Relaxed structures: Fm-3m Ag(111) on P2/c ScTaO4(010)

10 cells of Ag(111) on 3 of ScTaO4(010), with [1-21] along [001]; the film is strained by +2.7% and −0.7% in the plane and −0.6% along its normal. The learned potential PET-MAD placed the film on the substrate, for up to three pairs of terminations. DFT then relaxed up to 6 Å on each side of the interface, with the rest of the substrate held and the rest of the film rigid, and the same atoms of each slab alone.

The interface (Ag50O96Sc24Ta24), relaxed in r2SCAN+rVV10:
194
Lattice="0.1299 5.1068 0 -14.4101 0 0 0 0 46.08" pbc="T T F"
O -10.849 0.28 6.515
O -6.046 0.28 6.515
O -1.242 0.28 6.515
O -13.118 2.287 6.515
O -8.315 2.287 6.515
O -3.511 2.287 6.515
Sc -9.517 3.837 7.124
Sc -4.713 3.837 7.124
Sc 0.09 3.837 7.124
Ta -11.986 1.281 7.602
Ta -7.182 1.281 7.602
Ta -2.379 1.281 7.602
O -10.867 2.829 8.135
O -6.064 2.829 8.135
O -1.26 2.829 8.135
O -12.97 4.843 8.139
O -8.166 4.843 8.139
O -3.363 4.843 8.139
O -10.941 0.292 9.288
O -6.137 0.292 9.288
O -1.334 0.292 9.288
O -13.021 2.269 9.286
O -8.217 2.269 9.286
O -3.414 2.269 9.286
Ta -11.911 3.831 9.747
Ta -7.108 3.831 9.747
Ta -2.304 3.831 9.747
Sc -9.574 1.276 10.506
Sc -4.771 1.276 10.506
Sc 0.033 1.276 10.506
O -10.668 3.024 10.903
O -5.864 3.024 10.903
O -1.061 3.024 10.903
O -13.157 4.637 10.904
O -8.354 4.637 10.904
O -3.55 4.637 10.904
O -10.729 0.482 12.18
O -5.926 0.482 12.18
O -1.123 0.482 12.18
O -13.223 2.072 12.18
O -8.419 2.072 12.18
O -3.616 2.072 12.18
Sc -9.509 3.83 12.536
Sc -4.706 3.83 12.536
Sc 0.097 3.83 12.536
Ta -11.976 1.277 13.36
Ta -7.173 1.277 13.36
Ta -2.369 1.277 13.36
O -10.887 2.881 13.769
O -6.084 2.881 13.769
O -1.281 2.881 13.769
O -12.934 4.779 13.769
O -8.131 4.779 13.769
O -3.328 4.779 13.769
O -10.952 0.328 14.966
O -6.149 0.328 14.966
O -1.346 0.328 14.966
O -12.999 2.226 14.966
O -8.196 2.226 14.966
O -3.393 2.226 14.966
Ta -11.911 3.83 15.375
Ta -7.108 3.83 15.375
Ta -2.304 3.83 15.375
Sc -9.574 1.277 16.199
Sc -4.771 1.277 16.199
Sc 0.033 1.277 16.199
O -10.664 3.035 16.555
O -5.861 3.035 16.555
O -1.058 3.035 16.555
O -13.158 4.625 16.555
O -8.354 4.625 16.555
O -3.551 4.625 16.555
O -10.729 0.482 17.856
O -5.926 0.482 17.856
O -1.123 0.482 17.856
O -13.223 2.072 17.856
O -8.419 2.072 17.856
O -3.616 2.072 17.856
Sc -9.509 3.83 18.211
Sc -4.706 3.83 18.211
Sc 0.097 3.83 18.211
Ta -11.976 1.277 19.036
Ta -7.173 1.277 19.036
Ta -2.369 1.277 19.036
O -10.887 2.881 19.444
O -6.084 2.881 19.444
O -1.281 2.881 19.444
O -12.934 4.779 19.444
O -8.131 4.779 19.444
O -3.328 4.779 19.444
O -10.952 0.328 20.641
O -6.149 0.328 20.641
O -1.346 0.328 20.641
O -12.999 2.226 20.641
O -8.196 2.226 20.641
O -3.393 2.226 20.641
Ta -11.911 3.83 21.05
Ta -7.108 3.83 21.05
Ta -2.304 3.83 21.05
Sc -9.574 1.277 21.875
Sc -4.771 1.277 21.875
Sc 0.033 1.277 21.875
O -10.664 3.035 22.23
O -5.861 3.035 22.23
O -1.058 3.035 22.23
O -13.158 4.625 22.23
O -8.354 4.625 22.23
O -3.551 4.625 22.23
O -10.726 0.482 23.526
O -5.928 0.477 23.523
O -1.12 0.478 23.525
O -13.221 2.077 23.522
O -8.422 2.073 23.526
O -3.619 2.075 23.526
Sc -9.509 3.83 23.887
Sc -4.707 3.83 23.891
Sc 0.098 3.83 23.892
Ta -11.972 1.284 24.69
Ta -7.175 1.273 24.69
Ta -2.369 1.276 24.69
O -10.892 2.883 25.102
O -6.09 2.866 25.099
O -1.284 2.869 25.106
O -12.93 4.799 25.099
O -8.127 4.782 25.102
O -3.325 4.789 25.105
O -10.92 0.327 26.325
O -6.12 0.31 26.311
O -1.322 0.316 26.318
O -13.03 2.249 26.309
O -8.231 2.232 26.324
O -3.418 2.237 26.319
Ta -11.91 3.84 26.749
Ta -7.111 3.826 26.747
Ta -2.306 3.83 26.761
Sc -4.77 1.273 27.428
Sc 0.03 1.285 27.421
Sc -9.576 1.28 27.464
O -10.772 2.91 27.892
O -5.948 2.896 27.871
O -1.141 2.915 27.891
O -3.468 4.746 27.892
O -13.075 4.77 27.871
O -8.249 4.758 27.89
Ag -13.266 0.032 30.268
Ag -10.372 0.045 30.346
Ag -7.507 0.034 30.262
Ag -4.607 0.026 30.299
Ag -1.724 0.046 30.325
Ag -5.99 2.547 30.27
Ag -11.752 2.554 30.265
Ag -8.883 2.561 30.346
Ag -3.127 2.555 30.331
Ag -0.238 2.569 30.294
Ag -13.183 1.7 32.582
Ag -10.314 1.71 32.637
Ag -7.415 1.697 32.607
Ag -4.549 1.699 32.612
Ag -1.658 1.712 32.632
Ag -11.69 4.241 32.589
Ag -5.926 4.244 32.574
Ag -8.79 4.256 32.62
Ag -3.032 4.253 32.613
Ag -0.149 4.253 32.6
Ag -11.736 0.829 34.93
Ag -8.854 0.829 34.93
Ag -5.972 0.829 34.93
Ag -3.09 0.829 34.93
Ag -0.208 0.829 34.93
Ag -13.112 3.383 34.93
Ag -10.23 3.383 34.93
Ag -7.348 3.383 34.93
Ag -4.466 3.383 34.93
Ag -1.584 3.383 34.93
Ag -11.66 2.503 37.251
Ag -8.777 2.503 37.251
Ag -5.895 2.503 37.251
Ag -3.014 2.503 37.251
Ag -0.131 2.503 37.251
Ag -13.036 5.057 37.251
Ag -10.154 5.057 37.251
Ag -7.272 5.057 37.251
Ag -4.39 5.057 37.251
Ag -1.508 5.057 37.251
Ag -13.096 1.627 39.589
Ag -10.214 1.627 39.589
Ag -7.332 1.627 39.589
Ag -4.45 1.627 39.589
Ag -1.568 1.627 39.589
Ag -11.591 4.18 39.589
Ag -8.709 4.18 39.589
Ag -5.827 4.18 39.589
Ag -2.944 4.18 39.589
Ag -0.062 4.18 39.589

The strained slab of Fm-3m Ag(111) alone (Ag50), relaxed in r2SCAN+rVV10:
50
Lattice="0.1299 5.1068 0 -14.4101 0 0 0 0 22.4" pbc="T T F"
Ag -13.259 0.025 6.538
Ag -10.378 0.026 6.537
Ag -7.493 0.028 6.538
Ag -4.611 0.027 6.538
Ag -1.729 0.026 6.539
Ag -11.757 2.579 6.538
Ag -8.875 2.58 6.539
Ag -5.989 2.579 6.538
Ag -3.107 2.581 6.538
Ag -0.226 2.578 6.54
Ag -13.185 1.704 8.878
Ag -10.302 1.701 8.878
Ag -7.418 1.703 8.877
Ag -4.537 1.702 8.877
Ag -1.656 1.702 8.877
Ag -11.678 4.257 8.877
Ag -8.795 4.257 8.877
Ag -5.913 4.254 8.876
Ag -3.032 4.255 8.878
Ag -0.15 4.256 8.878
Ag -11.729 0.82 11.204
Ag -8.847 0.82 11.204
Ag -5.965 0.82 11.204
Ag -3.083 0.82 11.204
Ag -0.201 0.82 11.204
Ag -13.105 3.373 11.204
Ag -10.223 3.373 11.204
Ag -7.341 3.373 11.204
Ag -4.459 3.373 11.204
Ag -1.577 3.373 11.204
Ag -11.653 2.494 13.525
Ag -8.771 2.494 13.525
Ag -5.889 2.494 13.525
Ag -3.007 2.494 13.525
Ag -0.125 2.494 13.525
Ag -13.029 5.047 13.525
Ag -10.147 5.047 13.525
Ag -7.265 5.047 13.525
Ag -4.383 5.047 13.525
Ag -1.501 5.047 13.525
Ag -13.09 1.617 15.863
Ag -10.208 1.617 15.863
Ag -7.326 1.617 15.863
Ag -4.444 1.617 15.863
Ag -1.562 1.617 15.863
Ag -11.584 4.171 15.863
Ag -8.702 4.171 15.863
Ag -5.82 4.171 15.863
Ag -2.938 4.171 15.863
Ag -0.056 4.171 15.863
